Relaxed point defects in In2S3 (I41/amd)

Each is one defect in a periodic cell, named by the atoms that it adds and removes. Nearby atoms may have rearranged, and its site needn't be the most stable one. Unless it was free, the lattice is the bulk crystal's, which may come from another functional.

Fe in place of one In atom (FeIn31S48, charge -1, atomic moments summing to 3.7 μB), loosely relaxed in r2SCAN:
80
Lattice="-7.6782 -7.6782 0 7.6782 -7.6782 0 -3.8391 -3.8391 16.3265" pbc="T T T"
In -0.001 -15.34 0.016
In -0.002 -11.537 0.016
In -0.003 -7.68 -0.001
S -1.875 -5.759 0.017
S 1.873 -5.76 0.014
S -1.878 -13.438 0.064
S 1.875 -13.438 0.063
In -3.84 -9.599 1.495
In 3.837 -9.598 1.504
S -0.002 -7.587 2.539
S 0.001 -3.933 2.538
S 0 -15.276 2.555
S 0.001 -11.599 2.555
In -1.79 -5.759 2.688
In 1.789 -5.761 2.685
In -1.765 -13.435 2.791
In 1.766 -13.44 2.789
S -3.836 -11.685 2.847
S -3.843 -7.513 2.846
S 3.844 -7.507 2.849
S -3.844 -4.011 2.849
S -2.094 -5.76 5.318
S 2.091 -5.756 5.317
S -2.029 -13.436 5.391
S -5.652 -5.759 5.39
In -3.794 -11.4 5.497
In 3.785 -11.402 5.502
In -3.89 -7.794 5.498
In 3.89 -7.79 5.505
S -5.67 -9.628 5.614
S -2.014 -9.567 5.614
S 2.011 -9.559 5.614
S 5.663 -9.633 5.614
Fe -0.001 -13.438 6.693
In -0.001 -5.758 6.662
In -1.877 -17.215 8.138
S 0.004 -15.335 8.113
S -3.86 -11.457 8.143
S -0.009 -11.54 8.111
S 3.862 -11.451 8.143
In 1.871 -9.659 8.138
In -1.883 -9.649 8.14
In -5.798 -9.547 8.141
S -3.823 -7.738 8.142
S 3.809 -7.745 8.145
S -7.679 -11.47 8.173
S -0.001 -7.724 8.173
In -3.834 -13.439 9.623
In -3.849 -5.756 9.622
In -0.011 -11.389 10.741
S -9.512 -9.587 10.686
S -5.834 -9.595 10.689
S -1.851 -9.604 10.686
S 1.834 -9.609 10.687
In -7.67 -7.806 10.743
In -7.677 -11.365 10.82
In -0.005 -7.834 10.82
S -5.926 -13.442 11.001
S -1.756 -13.438 11.004
S 1.753 -13.434 11.004
S -1.756 -5.757 11.002
S 0 -15.198 13.454
S -7.681 -11.674 13.474
S -0.003 -11.677 13.454
S -0.002 -7.522 13.474
In -5.623 -13.451 13.641
In -2.06 -5.746 13.642
In -2.041 -13.451 13.653
In -5.639 -5.746 13.654
S -3.836 -15.275 13.795
S -3.837 -11.622 13.783
S -3.845 -7.578 13.782
S -3.845 -3.92 13.794
In -7.703 -9.585 14.844
In 0.023 -9.612 14.844
S -5.711 -13.441 16.308
S -1.971 -13.441 16.317
In -3.839 -7.679 16.324
S -5.711 -5.757 16.319
S -1.97 -5.755 16.308

Fe in place of one In atom (FeIn31S48, charge +1, atomic moments summing to 3.7 μB), loosely relaxed in r2SCAN:
80
Lattice="-7.6782 -7.6782 0 7.6782 -7.6782 0 -3.8391 -3.8391 16.3265" pbc="T T T"
In 0.001 -11.546 -0.001
In 0 -7.679 -0.001
S -1.882 -5.73 0.01
S 1.88 -5.727 0.008
In -0.003 -3.814 -0.001
S -1.774 -1.789 0.004
S 1.769 -1.786 0.002
Fe -0.001 -0.001 -0.001
In -3.882 -9.576 1.461
In 3.879 -9.577 1.462
S -0.001 -15.321 2.268
S -0.003 -11.687 2.542
S 0 -7.583 2.526
S 0.001 -3.906 2.532
In -1.84 -13.45 2.637
In 1.839 -13.448 2.636
In -1.776 -5.741 2.674
In 1.777 -5.743 2.672
S -3.849 -11.672 2.809
S -3.841 -7.506 2.837
S 3.841 -7.509 2.838
S -3.83 -3.993 2.812
S -2.075 -13.456 5.276
S -5.603 -5.776 5.275
S -2.094 -5.756 5.306
S 2.094 -5.759 5.306
In -3.835 -11.376 5.48
In 3.833 -11.375 5.484
In -3.837 -7.823 5.497
In 3.835 -7.828 5.497
S -5.674 -9.6 5.612
S -1.999 -9.601 5.616
S 1.994 -9.602 5.617
S 5.676 -9.602 5.616
In 0 -13.438 6.665
In 0 -5.76 6.667
S -3.836 -11.474 8.135
S 3.834 -11.473 8.139
S -3.841 -7.727 8.146
S 3.839 -7.729 8.145
S -7.68 -11.47 8.178
S 0 -11.473 8.176
In -5.76 -9.602 8.16
In -1.919 -9.599 8.162
In 1.918 -9.596 8.165
S -7.673 -7.722 8.184
S -0.003 -7.721 8.187
In -1.919 -1.92 8.163
In -3.84 -13.437 9.655
In -3.841 -5.759 9.657
S -9.519 -9.596 10.709
S -5.83 -9.595 10.708
S -1.844 -9.597 10.708
S 1.837 -9.596 10.713
In -7.674 -11.368 10.825
In -0.004 -11.372 10.825
In -7.673 -7.825 10.838
In -0.007 -7.822 10.841
S -5.936 -13.438 11.015
S -1.746 -13.441 11.015
S 1.762 -13.421 11.047
S -1.765 -5.74 11.047
S -0.01 -15.205 13.51
S -7.683 -11.688 13.484
S 0 -11.69 13.484
S 0.007 -7.526 13.512
In -2.064 -13.457 13.647
In -5.62 -13.456 13.65
In -5.68 -5.747 13.688
In -2.002 -5.746 13.686
S -3.843 -15.291 13.791
S -3.842 -11.618 13.799
S -3.839 -7.51 13.781
S -3.84 -3.876 14.057
In -7.721 -9.62 14.861
In 0.042 -9.622 14.861
S -5.611 -17.411 16.322
S -2.067 -17.409 16.321
S -5.72 -13.47 16.313
S -1.96 -13.468 16.311

Fe in place of one In atom (FeIn31S48, charge +3, atomic moments summing to 3.7 μB), relaxed in r2SCAN:
80
Lattice="-7.6782 -7.6782 0 7.6782 -7.6782 0 -3.8391 -3.8391 16.3265" pbc="T T T"
S -1.77 -13.591 0.045
S -1.928 -5.775 0.028
S 1.868 -5.66 0.046
In -0.173 -3.867 0.066
S -6.159 -9.229 0.637
In 3.873 -9.548 1.426
In -3.645 -9.478 1.569
S -7.223 -8.146 1.991
S 0.005 -11.856 2.532
S -0.006 -7.65 2.518
In -5.695 -5.747 2.595
S -0.028 -3.948 2.584
In -2.079 -13.21 2.665
In 1.735 -5.816 2.699
S -3.971 -11.561 2.837
S 3.893 -7.483 2.826
In -1.751 -5.779 2.755
S -3.798 -3.954 2.79
S -3.768 -7.463 2.913
S -5.602 -5.778 5.241
S -2.093 -13.433 5.275
S 2.096 -5.753 5.298
S -2.098 -5.747 5.348
In 3.829 -11.349 5.47
In 3.845 -7.818 5.522
In -3.868 -11.361 5.577
S -5.689 -9.58 5.623
S -2.022 -9.599 5.626
S 1.997 -9.582 5.582
S 5.68 -9.587 5.595
In -3.846 -7.805 5.599
In 0.006 -13.426 6.649
In 0.009 -5.758 6.686
S 3.826 -11.464 8.108
In 1.92 -9.598 8.138
S 3.841 -7.733 8.143
In -1.92 -1.926 8.143
S -7.674 -11.457 8.176
S -3.849 -11.456 8.183
S 0.009 -11.472 8.175
In -5.777 -9.58 8.177
In -1.904 -9.608 8.172
S -7.689 -7.711 8.175
S -3.847 -7.739 8.192
S 0.01 -7.734 8.185
In -3.89 -5.729 9.62
In -3.835 -13.452 9.651
S -9.537 -9.621 10.698
S -5.856 -9.578 10.73
S -1.807 -9.586 10.717
S 1.872 -9.62 10.699
In -7.67 -11.357 10.803
In 0.015 -11.371 10.818
In 0.058 -7.853 10.823
In -7.722 -7.829 10.81
S -1.745 -5.754 10.913
S -5.944 -13.438 11
S -1.743 -13.438 11.013
S 1.754 -13.43 11.047
In -2.006 -5.762 13.4
S -0.024 -15.216 13.493
S -7.721 -11.739 13.522
S 0.008 -11.687 13.491
S -0.005 -7.52 13.537
In -5.617 -13.46 13.588
In -2.068 -13.437 13.617
In -5.73 -5.802 13.643
S -3.848 -15.282 13.782
S -3.857 -11.612 13.792
S -3.772 -7.462 13.879
S -3.789 -3.884 13.931
In -7.723 -9.62 14.823
In 0.003 -9.632 14.867
Fe 3.769 -11.411 16.097
S -2.066 -17.385 16.295
In -3.795 -15.374 16.303
S -5.693 -13.484 16.284
S -1.973 -13.451 16.298
S 2.045 -13.293 16.257
In -3.814 -11.484 16.309

Fe in place of one In atom (FeIn31S48, atomic moments summing to 4.5 μB), loosely relaxed in r2SCAN:
80
Lattice="-7.6782 -7.6782 0 7.6782 -7.6782 0 -3.8391 -3.8391 16.3265" pbc="T T T"
In 0.004 -15.346 0.015
In -0.005 -11.529 0.013
In -0.006 -7.678 0.007
S -1.875 -5.759 0.028
S 1.874 -5.762 0.026
In 0.003 -3.843 0.008
S -1.874 -13.44 0.054
S 1.872 -13.435 0.053
In -3.841 -9.598 1.501
In 3.839 -9.598 1.505
S -0.001 -7.587 2.549
S 0.002 -3.933 2.549
S 0.002 -15.274 2.554
S -0.001 -11.6 2.552
In 1.761 -13.436 2.748
In -1.785 -5.759 2.689
In 1.787 -5.761 2.686
In -1.761 -13.438 2.75
S -3.824 -11.692 2.86
S -3.854 -7.504 2.86
S 3.855 -7.503 2.862
S -3.855 -4.016 2.862
S -2.107 -5.757 5.323
S 2.104 -5.759 5.322
S -1.964 -13.437 5.409
S -5.718 -5.757 5.407
In -3.808 -11.395 5.492
In 3.805 -11.393 5.494
In -3.877 -7.798 5.494
In 3.869 -7.799 5.498
S -5.667 -9.615 5.61
S -2.018 -9.579 5.611
S 2.008 -9.58 5.61
S 5.665 -9.613 5.612
Fe -0.002 -13.437 6.698
In -0.001 -5.759 6.663
In -1.902 -17.243 8.134
S -0.002 -15.283 8.086
S -0.003 -11.591 8.085
S -3.857 -11.455 8.132
S 3.85 -11.457 8.133
In -5.783 -9.569 8.132
In -1.902 -9.628 8.132
In 1.895 -9.633 8.133
S -3.829 -7.741 8.132
S 3.821 -7.739 8.135
S -7.681 -11.464 8.17
S -0.001 -7.733 8.17
In -3.837 -13.435 9.625
In -3.845 -5.76 9.624
S -9.51 -9.57 10.667
S -5.848 -9.571 10.667
S -1.834 -9.626 10.666
S 1.827 -9.628 10.667
In -7.679 -11.365 10.823
In -0.004 -11.408 10.78
In -7.678 -7.79 10.782
In -0.002 -7.832 10.823
S -5.927 -13.438 10.998
S -1.756 -13.438 11.004
S 1.752 -13.437 11.003
S -1.754 -5.758 10.997
S -0.003 -15.197 13.467
S -7.68 -11.671 13.469
S -0.002 -11.677 13.466
S 0 -7.526 13.469
In -5.625 -13.445 13.643
In -2.055 -5.752 13.642
In -2.043 -13.445 13.665
In -5.64 -5.751 13.664
S -3.838 -15.266 13.797
S -3.837 -11.621 13.793
S -3.844 -7.574 13.793
S -3.844 -3.933 13.799
In -7.694 -9.591 14.85
In 0.015 -9.606 14.85
S -5.715 -13.438 16.31
S -1.971 -13.437 16.323
S -5.708 -5.76 16.323
S -1.967 -5.76 16.309

Fe in place of one In atom (FeIn31S48, charge +2, atomic moments summing to 4.4 μB), loosely relaxed in r2SCAN:
80
Lattice="-7.6782 -7.6782 0 7.6782 -7.6782 0 -3.8391 -3.8391 16.3265" pbc="T T T"
S -1.773 -13.581 0.002
S 1.774 -13.577 0.002
In -0.001 -7.678 -0.001
S -1.872 -5.72 0.014
S 1.87 -5.719 0.014
In -0.002 -3.809 0.012
Fe -0.001 -0.001 -0.001
In -3.873 -9.575 1.454
In 3.872 -9.577 1.454
S -0.001 -15.301 2.251
S -0.002 -11.748 2.531
S 0.001 -7.559 2.526
S 0.002 -3.9 2.54
In -1.902 -13.455 2.652
In 1.901 -13.453 2.651
In -1.794 -5.733 2.686
In 1.795 -5.733 2.686
S -3.854 -11.663 2.807
S -3.827 -7.515 2.836
S 3.826 -7.518 2.836
S -3.824 -3.984 2.811
S -2.083 -13.459 5.274
S -5.596 -5.778 5.274
S -2.097 -5.755 5.305
S 2.095 -5.756 5.305
In -3.837 -11.374 5.499
In 3.835 -11.372 5.504
In -3.833 -7.826 5.516
In 3.83 -7.829 5.515
S -5.675 -9.598 5.612
S -1.997 -9.604 5.613
S 1.992 -9.604 5.612
S 5.675 -9.598 5.613
In -0.001 -13.438 6.659
In -0.001 -5.76 6.668
S -3.839 -11.47 8.141
S 3.835 -11.473 8.147
S 3.838 -7.733 8.15
S -7.678 -11.468 8.171
S -0.001 -11.473 8.17
In -5.761 -9.599 8.162
In -1.92 -9.598 8.162
In 1.917 -9.599 8.163
S -7.675 -7.721 8.175
S -3.841 -7.726 8.153
S -0.002 -7.725 8.182
In -1.918 -1.921 8.164
In -3.84 -13.438 9.653
In -3.84 -5.758 9.662
S -9.523 -9.6 10.714
S -5.827 -9.592 10.714
S -1.843 -9.593 10.711
S 1.834 -9.6 10.714
In -7.671 -11.364 10.806
In -0.008 -11.372 10.806
In -7.677 -7.829 10.817
In -0.003 -7.824 10.824
S -5.937 -13.439 11.017
S -1.744 -13.444 11.016
S 1.755 -13.421 11.048
S -1.757 -5.737 11.048
S -0.016 -15.214 13.51
S -7.668 -11.679 13.485
S -0.014 -11.681 13.486
S 0.013 -7.535 13.515
In -5.637 -13.465 13.636
In -2.044 -13.465 13.635
In -5.742 -5.743 13.672
In -1.938 -5.742 13.672
S -3.841 -15.295 13.785
S -3.841 -11.641 13.8
S -3.84 -7.449 13.794
S -3.84 -3.896 14.073
In -7.713 -9.62 14.868
In 0.032 -9.622 14.869
In -3.839 -15.389 16.312
S -5.709 -13.478 16.309
S -1.971 -13.476 16.308
S -5.614 -5.62 16.322
S -2.068 -5.617 16.322

Fe in place of one In atom (FeIn31S48, charge -3, atomic moments summing to 3.6 μB), loosely relaxed in r2SCAN:
80
Lattice="-7.6782 -7.6782 0 7.6782 -7.6782 0 -3.8391 -3.8391 16.3265" pbc="T T T"
In -0.002 -15.338 0.025
In -0.003 -11.535 0.026
In -0.008 -7.673 0.004
S -1.894 -5.755 0.014
In -0.001 -3.842 0.005
S -1.889 -13.438 0.067
S 1.865 -13.436 0.113
S 1.868 -5.76 0.054
In -3.808 -9.596 1.523
In 3.867 -9.602 1.528
S -0.037 -15.283 2.568
S -0.035 -11.592 2.571
S -0.033 -7.601 2.552
S -0.031 -3.918 2.552
In -1.811 -5.76 2.684
In 1.754 -5.761 2.715
In -1.796 -13.437 2.792
In 1.734 -13.439 2.832
S -3.863 -11.71 2.843
S -3.859 -7.486 2.846
S 3.816 -7.491 2.843
S -3.858 -4.033 2.842
S -2.083 -5.756 5.335
S 2.074 -5.759 5.339
S -2.031 -13.44 5.401
S -5.66 -5.759 5.422
In -3.787 -11.405 5.474
In 3.783 -11.406 5.48
In -3.888 -7.788 5.483
In 3.895 -7.789 5.479
S -5.665 -9.624 5.603
S -2.014 -9.571 5.578
S 2.012 -9.56 5.604
S 5.665 -9.629 5.583
Fe -0.01 -13.432 6.704
In -0.003 -5.762 6.69
In -1.862 -17.205 8.127
S 0.008 -15.329 8.15
S -3.86 -11.433 8.122
S 3.874 -11.431 8.125
In -1.858 -9.678 8.13
In 1.876 -9.667 8.141
In -5.806 -9.522 8.14
S -3.796 -7.769 8.129
S 3.824 -7.764 8.127
S -7.679 -11.459 8.179
S 0.013 -11.546 8.152
S 0 -7.74 8.183
In -3.832 -13.435 9.582
In -3.856 -5.759 9.58
S -9.529 -9.605 10.696
S -5.838 -9.602 10.7
S -1.845 -9.604 10.707
S 1.846 -9.591 10.7
In -7.685 -11.37 10.834
In 0 -11.385 10.764
In -7.689 -7.813 10.76
In -0.01 -7.83 10.839
S -5.916 -13.439 10.966
S -1.773 -13.438 10.988
S 1.767 -13.439 10.981
S -1.768 -5.758 10.979
S 0.017 -15.171 13.447
S -7.663 -11.699 13.472
S 0.02 -11.703 13.452
S 0.017 -7.496 13.473
In -5.598 -13.448 13.607
In -5.611 -5.749 13.621
In -2.035 -5.746 13.643
In -2.018 -13.447 13.652
S -3.807 -15.279 13.796
S -3.807 -11.611 13.782
S -3.814 -7.585 13.784
S -3.817 -3.914 13.795
In -7.749 -9.584 14.82
In -0.006 -9.611 14.821
S -5.706 -13.438 16.271
S -1.962 -13.435 16.323
S -5.708 -5.759 16.287
S -1.961 -5.755 16.313

Fe in place of one In atom (FeIn31S48, charge -2, atomic moments summing to 3 μB), loosely relaxed in r2SCAN:
80
Lattice="-7.6782 -7.6782 0 7.6782 -7.6782 0 -3.8391 -3.8391 16.3265" pbc="T T T"
In -0.001 -15.341 0.013
In -0.002 -11.533 0.013
S -1.881 -5.755 0.014
S 1.875 -5.763 0.018
S -1.879 -13.439 0.065
S 1.872 -13.436 0.069
In -3.833 -9.597 1.506
In 3.844 -9.601 1.511
S -0.008 -15.271 2.549
S -0.007 -11.606 2.55
S -0.005 -7.593 2.536
S -0.005 -3.926 2.537
In -1.792 -5.76 2.691
In 1.784 -5.76 2.691
In -1.778 -13.438 2.803
In 1.766 -13.439 2.81
S -3.845 -11.697 2.841
S -3.839 -7.498 2.842
S 3.831 -7.501 2.839
S -3.837 -4.02 2.839
S -2.083 -5.754 5.326
S 2.079 -5.76 5.323
S -2.041 -13.445 5.394
S -5.645 -5.756 5.397
In -3.79 -11.408 5.486
In 3.78 -11.406 5.491
In -3.89 -7.782 5.495
In 3.885 -7.789 5.492
S -5.66 -9.625 5.614
S -2.021 -9.569 5.61
S 2.008 -9.562 5.617
S 5.66 -9.629 5.609
Fe -0.007 -13.43 6.696
In -0.001 -5.763 6.676
In -1.871 -17.21 8.138
S 0.003 -15.34 8.145
S 0.006 -11.537 8.148
S -3.865 -11.447 8.136
S 3.86 -11.45 8.137
In -1.866 -9.672 8.145
In 1.873 -9.665 8.149
In -5.81 -9.524 8.145
S -3.809 -7.751 8.143
S 3.817 -7.747 8.141
S -7.68 -11.468 8.174
S 0 -7.73 8.18
In -3.829 -13.434 9.609
In -3.855 -5.759 9.608
S -9.53 -9.607 10.694
S -5.839 -9.6 10.704
S -1.848 -9.6 10.708
S 1.847 -9.591 10.706
In -7.688 -7.816 10.747
In -7.681 -11.368 10.819
In 0.002 -11.38 10.751
In -0.006 -7.832 10.826
S -5.921 -13.439 10.989
S -1.765 -13.439 11.005
S 1.758 -13.437 11.002
S -1.761 -5.758 10.995
S 0.001 -15.192 13.453
S -7.678 -11.68 13.472
S 0.003 -11.685 13.455
S 0.003 -7.514 13.474
In -2.039 -13.451 13.649
In -5.616 -13.45 13.627
In -5.631 -5.748 13.64
In -2.054 -5.743 13.638
S -3.832 -15.28 13.789
S -3.83 -11.616 13.779
S -3.837 -7.58 13.781
S -3.84 -3.917 13.789
In -7.714 -9.585 14.837
In 0.022 -9.611 14.836
S -5.712 -13.439 16.287
S -1.97 -13.436 16.31
In -3.847 -11.517 16.322
In -3.836 -7.679 16.323
S -5.711 -5.76 16.301
S -1.967 -5.755 16.297
